Na2ThBr3Cl3 (P31m)

This crystal was modelled from Li2ThBr6 (P-31m; itself a constructed crystal) by replacing Li by Na, then replacing 50% of the Br by Cl in an ordered pattern.

The geometry is from r2SCAN+D3(BJ) (our DFT code, 500 eV cutoff) under symmetry constraints. Values from the hybrid HSE06+D3(BJ) (our DFT code) and rVV10 (our DFT code) follow a separate relaxation.

Computing times, on virtual CPUs of a shared AMD EPYC server
Method | k-points | One run
r2SCAN+D3(BJ) (our DFT code) | 4×4×4 | 33 s on 1 CPU
rVV10 (our DFT code) | 4×4×4 | 20 s on 1 CPU
r2SCAN+D3(BJ)-ATM (our DFT code) | 4×4×4 | 22 s on 1 CPU
DD-RSH-CAM (VASP) | 2×2×2 | not given
HSE06+D3(BJ) (our DFT code) | 3×3×3 | 66 s on 1 CPU
One run is the wall time to compute the 9-atom cell from scratch, at fixed geometry with those k-points, plus any analysis of its bands, orbitals and charges, which differs between methods. One run of DD-RSH-CAM (VASP) leaves out the run for its permittivity. Semilocal runs correct the energies, forces and stresses of HSE06+D3(BJ) (our DFT code) for a coarse k-mesh, and a single run's time leaves them out.

Spin-orbit coupling is left out of the properties listed below, though the crystal holds Th. The formation energy's elemental references include the Br2 molecule. HSE06+D3(BJ) (our DFT code): In tests on layered crystals, this functional made a layer's own lattice about 1% too small, and put the layers about 3% too close. The HSE06+D3(BJ) k-mesh is coarse, which can put its gap about 0.05 eV off.

data_Na2ThBr3Cl3
_symmetry_space_group_name_H-M 'P31m'
_symmetry_Int_Tables_number 157
_cell_length_a 7.206
_cell_length_b 7.206
_cell_length_c 6.126
_cell_angle_alpha 90
_cell_angle_beta 90
_cell_angle_gamma 120
loop_
_atom_site_label
_atom_site_fract_x
_atom_site_fract_y
_atom_site_fract_z
Na1 0.3333 0.6667 0.025
Cl1 0 0.3145 0.2392
Br1 0 0.6701 0.7442
Th1 0 0 0.9998

Na has 3 Br at 2.96 and 3 Cl at 2.80 Å; Th has 3 Br at 2.85 and 3 Cl at 2.70 Å.

Property | r2SCAN+D3(BJ) | HSE06+D3(BJ) | rVV10
Band gap (eV) | 4.67 | 5.84 | 3.99
Formation energy (eV/atom) | −2.223 | n/a | −2.078
Volume per atom (Å³) | 30.61 | 29.36 | 30.42
Bulk modulus (GPa) | n/a | 15 | 14
Shear modulus (GPa) | n/a | 7 | 7

In r2SCAN+D3(BJ) the gap is indirect; the valence edge is mainly Br p; the conduction edge is mainly Th f. The hybrid DD-RSH-CAM in the program VASP disagrees on the band gap, giving 7.53 eV.

At 0 K, r2SCAN+D3(BJ) finds no imaginary vibration at the zone centre.